Relaxed structures: R-3m Y2C(0001) on P4/mmm CoPt(001)

3 cells of Y2C(0001) on 5 of CoPt(001), with [1-210] along [110]; the film is strained by +4.7% and +0.7% in the plane and −1.7% along its normal. The learned potential PET-MAD placed the film on the substrate, for up to three pairs of terminations. DFT then relaxed up to 6 Å on each side of the interface, with the rest of the substrate held and the rest of the film rigid, and the same atoms of each slab alone.

The strained slab of R-3m Y2C(0001) alone (6 C and 12 Y atoms), relaxed in r2SCAN+rVV10:
18
Lattice="2.6719 2.6719 0 -8.0157 5.3438 0 0 0 21.6" pbc="T T F"
Y 0.507 1.161 6.585
Y -3.055 2.052 6.585
Y -3.946 5.615 6.585
C -0.982 2.659 7.729
C -4.544 3.549 7.729
C -5.435 7.112 7.729
Y 1.103 3.242 9.194
Y -2.46 4.133 9.193
Y -6.022 5.024 9.193
Y -0.923 2.626 12.478
Y -4.485 3.517 12.478
Y -5.376 7.079 12.478
C 1.153 3.217 13.853
C -2.41 4.108 13.853
C -5.972 4.998 13.853
Y 0.558 1.139 15.099
Y -3.004 2.03 15.099
Y -3.895 5.593 15.099

The interface (6 C, 20 Co, 20 Pt and 12 Y atoms), relaxed in r2SCAN+rVV10:
58
Lattice="2.6719 2.6719 0 -8.0157 5.3438 0 0 0 38.4" pbc="T T F"
Pt -1.336 1.336 7.22
Pt 1.336 1.336 7.22
Pt -4.008 4.008 7.22
Pt -1.336 4.008 7.22
Pt -4.008 6.68 7.22
Co 0 0 9.075
Co -2.672 2.672 9.075
Co 0 2.672 9.075
Co -5.344 5.344 9.075
Co -2.672 5.344 9.075
Pt -1.336 1.336 10.931
Pt 1.336 1.336 10.931
Pt -4.008 4.008 10.931
Pt -1.336 4.008 10.931
Pt -4.008 6.68 10.931
Co 0 0 12.787
Co -2.672 2.672 12.787
Co 0 2.672 12.787
Co -5.344 5.344 12.787
Co -2.672 5.344 12.787
Pt -1.336 1.336 14.642
Pt 1.336 1.336 14.642
Pt -4.008 4.008 14.642
Pt -1.336 4.008 14.642
Pt -4.008 6.68 14.642
Co -2.665 2.685 16.471
Co 0.012 2.672 16.48
Co -5.363 5.336 16.51
Co -2.695 5.364 16.496
Co -5.332 7.989 16.499
Pt -1.319 1.34 18.318
Pt -1.324 4.03 18.282
Pt 1.318 1.323 18.378
Pt -4.02 4.008 18.368
Pt -4.036 6.652 18.392
Co -2.591 2.703 20.098
Co -0.007 2.784 20.148
Co 2.603 2.655 20.197
Co -5.437 5.28 20.199
Co -2.628 5.274 20.203
Y 0.152 1.516 22.628
Y -3.485 2.364 22.633
Y -4.266 6.049 22.607
C -1.349 2.976 24.063
C -4.897 3.894 24.07
C -5.783 7.461 24.055
Y 0.729 3.588 25.285
Y -2.84 4.484 25.269
Y -6.381 5.4 25.273
Y -1.289 2.95 28.701
Y -4.851 3.841 28.701
Y -5.742 7.403 28.701
C 0.787 3.541 30.076
C -2.776 4.431 30.076
C -6.338 5.322 30.076
Y 0.193 1.463 31.322
Y -3.37 2.354 31.322
Y -4.26 5.916 31.322
